Relaxed structures: Zn0.75Mg0.25Se/Hg0.6875Mg0.3125S on GaAs(001)

Each layer is strained to the substrate's lattice, and an alloy is one quasirandom cell.

Bulk Hg0.6875Mg0.3125S, strained in its (001) plane (11 Hg, 5 Mg and 16 S atoms), relaxed in r2SCAN+rVV10:
32
Lattice="7.9917 0 0 0 7.9917 0 0 0 12.1681" pbc="T T T"
Hg 0.005 4.008 0.693
Hg 4.012 4.032 0.665
Mg 3.996 7.99 0.704
Hg 7.98 7.973 0.713
S 2.011 3.99 2.242
S 2.061 7.989 2.194
S 5.917 7.989 2.206
S 5.999 3.999 2.258
Hg 2.009 1.977 3.806
Hg 5.975 1.984 3.804
Hg 2.016 6.003 3.799
Hg 5.982 6.011 3.801
S -0.001 5.997 5.342
S 7.986 2 5.361
S 3.993 2.051 5.417
S 4.002 5.915 5.399
Mg 3.998 3.992 6.893
Hg 4.023 7.973 6.878
Hg 7.978 7.989 6.922
Hg 7.955 4.007 6.955
S 2.075 4.082 8.387
S 2.011 7.922 8.442
S 5.885 3.994 8.452
S 5.99 7.976 8.51
Hg 2.06 2.019 9.887
Mg 5.993 2 9.857
Mg 1.998 5.989 9.908
Mg 5.947 5.975 9.896
S 7.944 1.998 11.308
S 7.97 5.987 11.254
S 3.976 6.091 11.335
S 4.107 1.932 11.401

A superlattice of the two layers (18 Hg, 11 Mg, 24 S, 24 Se and 19 Zn atoms), relaxed in r2SCAN:
96
Lattice="7.9917 0 0 0 7.9917 0 0 0 35.6396" pbc="T T T"
Mg 3.998 3.988 0.732
Zn 7.99 3.997 0.747
Zn 3.99 0.005 0.788
Zn 7.986 0.013 0.753
Se 1.976 0.014 2.184
Se 6.007 0.007 2.19
Se 1.941 3.989 2.21
Se 6.052 3.993 2.22
Zn 1.961 1.995 3.619
Zn 6.031 1.991 3.622
Zn 1.963 6.005 3.583
Zn 6.029 6.004 3.608
Se 3.985 5.996 4.944
Se 3.994 2 4.973
Se 0.004 1.996 5.098
Se 0.015 5.998 5.065
Zn 0.02 4.015 6.512
Mg 3.982 4.012 6.498
Zn 0.02 7.974 6.504
Mg 3.983 7.979 6.496
Se 6.055 7.944 7.95
Se 1.939 0.002 8.011
Se 1.946 3.993 8.026
Se 6.048 4.051 7.964
Zn 1.957 1.986 9.447
Mg 6.047 1.993 9.434
Zn 1.959 6.005 9.434
Zn 6.035 6.009 9.426
Se 3.951 1.947 10.847
Se 3.999 6.036 10.791
Se 0.001 5.984 10.91
Se 0.057 2.009 10.979
Mg 3.986 4.006 12.306
Zn 0.02 7.971 12.339
Zn 3.981 7.97 12.282
Zn 0.023 4.016 12.384
Se 2.018 7.972 13.745
Se 5.979 7.984 13.714
Se 1.977 4.011 13.837
Se 6.027 4 13.805
Zn 2.012 1.97 15.179
Zn 5.979 1.969 15.169
Zn 2.017 6.019 15.22
Zn 5.981 6.018 15.182
Se 7.99 1.96 16.545
Se 3.998 1.898 16.598
Se 7.986 6.019 16.569
Se 4.007 6.095 16.623
Hg 0.01 3.981 18.245
Hg 4.001 3.99 18.197
Mg 3.989 0.011 18.317
Hg 7.988 0.002 18.332
S 2.069 0 19.805
S 5.911 0.01 19.796
S 2.011 3.981 19.812
S 5.989 3.979 19.802
Hg 2.007 1.994 21.403
Hg 5.97 2 21.398
Hg 2.012 5.98 21.384
Hg 5.977 5.986 21.356
S 7.978 5.999 22.917
S 3.993 2.047 23.013
S 7.981 2.001 22.952
S 4.007 5.906 22.977
Mg 4.006 3.99 24.47
Hg 7.957 4.014 24.537
Hg 4.022 7.958 24.461
Hg 7.971 7.986 24.511
S 5.882 4 26.03
S 2.084 4.074 25.957
S 2.009 7.906 26.029
S 5.984 7.99 26.103
Mg 5.973 2.018 27.443
Hg 2.062 2.013 27.459
Mg 2.014 5.967 27.482
Mg 5.954 5.977 27.462
S 7.977 5.965 28.806
S 7.934 2.023 28.869
S 3.987 6.081 28.908
S 4.098 1.935 28.992
Hg 4.013 4.037 30.427
Mg 3.99 7.977 30.443
Hg 7.967 7.972 30.392
Hg 7.989 4.013 30.45
S 2.035 7.987 31.89
S 5.927 7.98 31.914
S 2.003 4.001 32.004
S 5.999 4.015 32.032
Hg 1.976 1.956 33.524
Hg 6 1.961 33.527
Hg 1.983 6.035 33.533
Hg 6.006 6.043 33.563
S 3.989 1.915 35.098
S 7.986 1.996 35.13
S 3.985 6.075 35.119
S 0.005 6.008 35.15
